Relaxed structures: I4/mmm In(001) on C2/m CoGe(110)

8 cells of In(001) on 3 of CoGe(110), with [120] along [1-12]; the film is strained by +4.2% and −4.2% in the plane and +0.5% along its normal. The learned potential PET-MAD placed the film on the substrate, for up to three pairs of terminations. DFT then relaxed up to 6 Å on each side of the interface, with the rest of the substrate held and the rest of the film rigid, and the same atoms of each slab alone.

The interface (Co48Ge48In40), relaxed in r2SCAN+rVV10:
136
Lattice="3.9005 5.9905 0 -10.6828 5.9905 0 0 0 38.4" pbc="T T F"
Ge -4.607 2.849 6.91
Ge 0.254 2.849 6.91
Ge -5.568 8.839 6.91
Ge -8.434 6.919 7.46
Ge -3.573 6.919 7.46
Ge 1.288 6.919 7.46
Co -4.539 4.777 8.305
Co 0.322 4.777 8.305
Co -5.5 10.767 8.305
Ge -6.986 4.607 8.459
Ge -2.125 4.607 8.459
Ge 2.736 4.607 8.459
Co -3.358 2.612 8.93
Co -0.975 2.554 8.869
Co 1.503 2.612 8.93
Co -6.797 8.544 8.869
Co -1.936 8.544 8.869
Co -4.319 8.602 8.93
Ge 0.287 0.626 9.623
Ge -5.535 6.616 9.623
Ge -0.674 6.616 9.623
Co -7.955 6.475 9.745
Co -3.093 6.475 9.745
Co 1.768 6.475 9.745
Ge -4.612 3.845 10.467
Ge 0.249 3.845 10.467
Ge -5.572 9.835 10.467
Ge -2.18 2.434 10.961
Ge -8.002 8.424 10.961
Ge -3.141 8.424 10.961
Co -9.486 5.82 11.781
Co -4.625 5.82 11.781
Co 0.236 5.82 11.781
Ge -7.059 5.694 11.864
Ge -2.197 5.694 11.864
Ge 2.664 5.694 11.864
Co -5.822 3.7 12.484
Co -3.391 3.7 12.484
Co -0.961 3.7 12.484
Co 1.47 3.7 12.484
Co -6.782 9.691 12.484
Co -4.352 9.691 12.484
Ge 0.273 1.708 13.131
Ge -5.548 7.699 13.131
Ge -0.687 7.699 13.131
Co -2.167 1.572 13.176
Co -7.989 7.562 13.176
Co -3.128 7.562 13.176
Ge -4.588 5.03 13.999
Ge 0.273 5.03 13.999
Ge -5.548 11.021 13.999
Ge -2.194 3.515 14.491
Ge -8.016 9.506 14.491
Ge -3.155 9.506 14.491
Co -9.471 6.977 15.323
Co -4.607 6.976 15.331
Co 0.25 6.973 15.329
Ge -1.236 0.849 15.35
Ge -7.053 6.841 15.353
Ge -2.192 6.839 15.352
Co -8.252 4.846 16.009
Co -3.391 4.844 16.01
Co 1.466 4.846 16.01
Co -5.826 4.854 16.009
Co -0.968 4.851 16.009
Co -6.789 10.846 16.003
Ge -4.592 2.853 16.649
Ge 0.267 2.852 16.637
Ge -5.552 8.846 16.637
Co -2.16 2.726 16.698
Co -7.978 8.72 16.694
Co -3.112 8.721 16.694
Ge -4.578 6.143 17.54
Ge 0.268 6.148 17.544
Ge -9.453 6.152 17.53
Ge -7.064 4.672 18.029
Ge -2.205 4.664 18.035
Ge 2.652 4.686 18.018
Co -3.697 2.119 18.782
Co 1.17 2.123 18.76
Co -4.633 8.112 18.754
Ge -1.267 1.924 18.869
Ge -7.078 7.909 18.856
Ge -2.223 7.915 18.888
Co -8.282 5.963 19.549
Co -5.828 5.972 19.514
Co -0.979 5.965 19.533
Co 3.883 5.972 19.517
Co -3.414 5.947 19.579
Co 1.44 5.961 19.574
Ge -5.575 9.978 19.942
Ge -4.625 3.982 19.991
Ge 0.243 3.982 19.977
Co -2.182 3.753 20.227
Co -7.996 9.743 20.173
Co -3.135 9.77 20.224
In -9.414 7.565 21.326
In -4.494 7.595 21.319
In 0.34 7.565 21.363
In 2.683 5.685 21.882
In -7.08 5.816 21.857
In -2.195 5.771 21.922
In -6.889 8.882 22.496
In -1.108 3.079 22.607
In -2.153 9.082 22.646
In -0.048 5.811 24.226
In 1.482 2.961 24.32
In -3.599 3.433 24.301
In -3.508 6.97 24.481
In -0.767 0.731 24.574
In -5.393 10.202 24.62
In -6.418 5.655 24.679
In -2.728 1.855 26.895
In 0.07 3.352 26.895
In -4.423 4.85 26.895
In 2.868 4.85 26.895
In -8.917 6.347 26.895
In -1.625 6.347 26.895
In -6.119 7.845 26.895
In -3.321 9.343 26.895
In -0.48 1.1 29.264
In -2.175 4.096 29.264
In -6.669 5.593 29.264
In 0.622 5.593 29.264
In -3.871 7.091 29.264
In -8.365 8.588 29.264
In -1.073 8.588 29.264
In -5.567 10.086 29.264
In -2.727 1.853 31.634
In 0.072 3.351 31.634
In -4.422 4.848 31.634
In 2.869 4.848 31.634
In -8.916 6.346 31.634
In -1.624 6.346 31.634
In -6.118 7.844 31.634
In -3.32 9.341 31.634

The strained slab of I4/mmm In(001) alone (In40), relaxed in r2SCAN+rVV10:
40
Lattice="3.9005 5.9905 0 -10.6828 5.9905 0 0 0 23.04" pbc="T T F"
In -2.878 1.796 6.8
In -0.084 3.312 6.793
In -4.559 4.775 6.817
In 2.723 4.79 6.796
In -9.079 6.321 6.79
In -1.782 6.306 6.804
In -6.269 7.805 6.801
In -3.463 9.274 6.794
In -6.815 5.551 9.143
In -0.625 1.058 9.158
In -2.31 4.051 9.17
In 0.49 5.542 9.156
In -4.016 7.052 9.177
In -8.504 8.544 9.169
In -1.209 8.54 9.174
In -5.705 10.05 9.15
In -2.757 1.859 11.512
In 0.041 3.356 11.512
In -4.453 4.854 11.512
In 2.839 4.854 11.512
In -8.946 6.351 11.512
In -1.654 6.351 11.512
In -6.148 7.849 11.512
In -3.35 9.347 11.512
In -0.509 1.104 13.88
In -2.205 4.1 13.88
In -6.698 5.597 13.88
In 0.593 5.597 13.88
In -3.9 7.095 13.88
In -8.394 8.592 13.88
In -1.102 8.592 13.88
In -5.596 10.09 13.88
In -2.756 1.857 16.25
In 0.042 3.355 16.25
In -4.451 4.853 16.25
In 2.84 4.853 16.25
In -8.945 6.35 16.25
In -1.653 6.35 16.25
In -6.147 7.848 16.25
In -3.349 9.345 16.25

The interface (Co48Ge48In40), relaxed in r2SCAN+rVV10:
136
Lattice="3.9005 5.9905 0 -10.6828 5.9905 0 0 0 38.4" pbc="T T F"
Ge -8.657 6.854 6.94
Ge -3.796 6.854 6.94
Ge 1.065 6.854 6.94
Ge -6.991 4.572 7.811
Ge -2.13 4.572 7.811
Ge 2.731 4.572 7.811
Co -4.58 4.76 7.8
Co 0.281 4.76 7.8
Co -5.541 10.751 7.8
Co -3.38 2.63 8.301
Co 1.481 2.63 8.301
Co -4.34 8.621 8.301
Co -0.962 2.598 8.359
Co -6.783 8.588 8.359
Co -1.922 8.588 8.359
Ge 0.249 0.649 9.038
Ge -5.573 6.639 9.038
Ge -0.712 6.639 9.038
Co -7.969 6.446 9.168
Co -3.108 6.446 9.168
Co 1.753 6.446 9.168
Ge -4.608 3.847 9.902
Ge 0.253 3.847 9.902
Ge -5.568 9.837 9.902
Ge -2.193 2.448 10.33
Ge -8.015 8.439 10.33
Ge -3.154 8.439 10.33
Co -9.489 5.829 11.192
Co -4.628 5.829 11.192
Co 0.234 5.829 11.192
Ge -7.058 5.693 11.275
Ge -2.197 5.693 11.275
Ge 2.665 5.693 11.275
Co -5.828 3.706 11.909
Co -3.397 3.696 11.892
Co -0.967 3.706 11.909
Co 1.464 3.696 11.892
Co -6.788 9.697 11.909
Co -4.358 9.686 11.892
Ge 0.273 1.708 12.529
Ge -5.548 7.699 12.529
Ge -0.687 7.699 12.529
Co -2.167 1.572 12.573
Co -7.989 7.562 12.573
Co -3.128 7.562 12.573
Ge -4.588 5.03 13.396
Ge 0.273 5.03 13.396
Ge -5.548 11.021 13.396
Ge -2.194 3.515 13.889
Ge -8.016 9.506 13.889
Ge -3.155 9.506 13.889
Co -9.476 6.974 14.712
Co -4.615 6.974 14.712
Co 0.246 6.974 14.712
Ge -1.234 0.847 14.756
Ge -7.056 6.837 14.756
Ge -2.194 6.837 14.756
Co -8.253 4.848 15.403
Co -5.822 4.841 15.393
Co -3.39 4.845 15.394
Co -0.962 4.845 15.401
Co 1.473 4.844 15.411
Co -6.788 10.834 15.411
Ge -4.584 2.846 16.029
Ge 0.267 2.852 16.034
Ge -5.55 8.849 16.013
Co -2.169 2.725 16.099
Co -7.993 8.704 16.088
Co -3.116 8.719 16.086
Ge -4.596 6.134 16.919
Ge 0.272 6.141 16.94
Ge -9.45 6.171 16.925
Ge -7.04 4.669 17.41
Ge -2.206 4.673 17.407
Ge 2.642 4.601 17.462
Ge -1.275 1.941 18.242
Co -3.692 2.09 18.217
Co 1.197 2.144 18.211
Ge -7.074 7.943 18.236
Ge -2.225 7.924 18.22
Co -4.652 8.104 18.153
Co -8.245 5.976 18.927
Co -5.829 5.992 18.918
Co -3.422 5.97 18.941
Co -0.999 5.977 18.933
Co 3.875 5.993 18.898
Co 1.453 5.944 18.963
Ge -5.57 10.009 19.293
Ge -4.638 3.981 19.377
Ge 0.195 3.988 19.385
Co -2.222 3.782 19.605
Co -3.125 9.742 19.61
Co -8.026 9.767 19.792
Ge -9.319 7.381 20.429
Ge 0.311 7.362 20.449
Ge -4.394 7.549 20.416
In -7.005 5.855 21.234
In -2.302 5.783 21.279
In 2.771 5.978 21.27
In -6.347 8.952 21.835
In -1.697 2.896 22.017
In -2.347 9.001 22.055
In 1.327 3.539 22.301
In -9.465 6.36 23.275
In -0.292 6.824 23.349
In -6.286 5.601 24.132
In -3.893 3.664 24.206
In -3.346 6.729 24.173
In -4.712 9.564 24.325
In -7.645 8.449 24.517
In -0.662 4.02 24.613
In 2.391 5.926 24.58
In -0.878 2.134 26.918
In -5.372 3.632 26.918
In 1.92 3.632 26.918
In -2.574 5.13 26.918
In -7.067 6.627 26.918
In 0.224 6.627 26.918
In -4.269 8.125 26.918
In -5.965 11.12 26.918
In -3.124 2.878 29.287
In -7.617 4.375 29.287
In -0.326 4.375 29.287
In -4.819 5.873 29.287
In 2.472 5.873 29.287
In -9.313 7.371 29.287
In -2.021 7.371 29.287
In -6.515 8.868 29.287
In -0.877 2.133 31.656
In -5.37 3.631 31.656
In 1.921 3.631 31.656
In -2.572 5.128 31.656
In -7.066 6.626 31.656
In 0.226 6.626 31.656
In -4.268 8.123 31.656
In -5.964 11.119 31.656

The interface (Co48Ge48In40), relaxed in r2SCAN+rVV10:
136
Lattice="3.9005 5.9905 0 -10.6828 5.9905 0 0 0 38.4" pbc="T T F"
Ge -2.18 3.322 6.98
Ge -8.002 9.312 6.98
Ge -3.141 9.312 6.98
Co -4.593 3.506 7.087
Co 0.268 3.506 7.087
Co -5.554 9.496 7.087
Co -0.991 1.403 7.65
Co -9.215 7.365 7.618
Co -6.813 7.394 7.65
Co -4.354 7.365 7.618
Co -1.952 7.394 7.65
Co 0.507 7.365 7.618
Ge -5.576 5.422 8.063
Ge -0.715 5.422 8.063
Ge -6.536 11.413 8.063
Co -7.98 5.214 8.225
Co -3.119 5.214 8.225
Co 1.742 5.214 8.225
Ge -4.603 2.641 9.147
Ge 0.258 2.641 9.147
Ge -5.564 8.632 9.147
Ge -8.047 7.188 9.583
Ge -3.186 7.188 9.583
Ge 1.676 7.188 9.583
Ge -7.048 4.553 10.403
Ge -2.186 4.553 10.403
Ge 2.675 4.554 10.403
Co -4.621 4.694 10.399
Co 0.24 4.694 10.399
Co -5.582 10.684 10.399
Co -3.385 2.567 11.114
Co -0.968 2.557 11.122
Co 1.476 2.567 11.114
Co -6.789 8.548 11.122
Co -1.928 8.548 11.122
Co -4.346 8.558 11.114
Ge 0.271 0.561 11.748
Ge -5.551 6.552 11.748
Ge -0.69 6.552 11.748
Co -7.989 6.417 11.789
Co -3.128 6.417 11.789
Co 1.733 6.417 11.789
Ge -4.588 3.885 12.612
Ge 0.273 3.885 12.612
Ge -5.548 9.876 12.612
Ge -2.194 2.37 13.104
Ge -8.016 8.361 13.104
Ge -3.155 8.361 13.104
Co -9.476 5.829 13.927
Co -4.615 5.829 13.927
Co 0.246 5.829 13.927
Ge -7.056 5.692 13.972
Ge -2.194 5.692 13.972
Ge 2.667 5.692 13.972
Co -5.822 3.7 14.619
Co -3.391 3.7 14.619
Co -0.961 3.7 14.619
Co 1.47 3.7 14.619
Co -6.782 9.691 14.619
Co -4.352 9.691 14.619
Ge -5.547 7.695 15.249
Ge -0.68 7.697 15.247
Co -2.174 1.57 15.308
Ge 0.27 1.709 15.251
Co -7.984 7.582 15.312
Co -3.116 7.585 15.314
Ge 0.309 5.051 16.14
Ge -5.557 10.985 16.145
Ge -4.615 4.972 16.163
Ge -2.229 3.49 16.648
Ge -3.142 9.544 16.648
Ge -8.012 9.555 16.626
Ge -2.22 6.797 17.402
Co -9.507 6.944 17.389
Co -4.661 6.925 17.386
Ge -1.262 0.826 17.487
Ge -7.09 6.785 17.459
Co 0.251 6.986 17.491
Co -0.977 4.84 18.09
Co -8.275 4.829 18.176
Co -3.406 4.825 18.174
Co 1.467 4.847 18.208
Co -6.796 10.854 18.195
Co -5.838 4.843 18.262
Ge 0.255 2.853 18.513
Ge -5.616 8.812 18.542
Ge -4.64 2.837 18.609
Co -8.009 8.643 18.803
Co -3.222 8.59 18.848
Co -2.142 2.745 18.945
Ge -4.274 6.427 19.646
Ge 0.239 6.152 19.696
Ge -9.315 6.338 19.664
Ge -7.195 4.527 20.223
Ge 2.717 4.594 20.208
Ge -2.114 4.799 20.165
In -0.653 1.789 21.082
In -7.563 7.97 21.327
In -3.64 2.547 21.393
In -2.693 7.99 21.459
In -5.553 5.821 22.008
In -5.545 10.421 22.139
In 1.229 5.688 22.371
In -1.812 4.86 22.933
In 0.81 2.9 23.475
In -1.066 7.417 24.217
In -6.045 7.923 24.254
In -3.36 9.418 24.253
In -1.944 2.051 24.366
In -4.388 4.686 24.433
In -8.613 6.318 24.393
In 3.111 4.837 24.501
In 1.139 1.861 26.965
In -3.355 3.359 26.965
In -7.848 4.856 26.965
In -0.557 4.856 26.965
In -5.05 6.354 26.965
In 2.241 6.354 26.965
In -2.252 7.851 26.965
In -6.746 9.349 26.965
In -1.107 2.604 29.334
In -5.601 4.102 29.334
In 1.691 4.102 29.334
In -2.803 5.6 29.334
In -7.296 7.097 29.334
In -0.004 7.097 29.334
In -4.498 8.595 29.334
In -6.194 11.59 29.334
In 1.14 1.86 31.704
In -3.354 3.357 31.704
In -7.847 4.855 31.704
In -0.555 4.855 31.704
In -5.049 6.353 31.704
In 2.242 6.353 31.704
In -2.251 7.85 31.704
In -6.745 9.348 31.704
